Relaxed crystal structures

ScPd5 (P6/mmm), relaxed in r2SCAN:
{"group": "P6/mmm", "cell": {"a": 5.12, "c": 4.515}, "sites": [["Sc", "1a", 0, 0, 0], ["Pd", "2c", "1/3", "2/3", 0], ["Pd", "3g", 0.5, 0, 0.5]]}

SrPd5 (P6/mmm), relaxed in LDA:
{"group": "P6/mmm", "cell": {"a": 5.298, "c": 4.318}, "sites": [["Sr", "1a", 0, 0, 0], ["Pd", "2c", "1/3", "2/3", 0], ["Pd", "3g", 0.5, 0, 0.5]]}
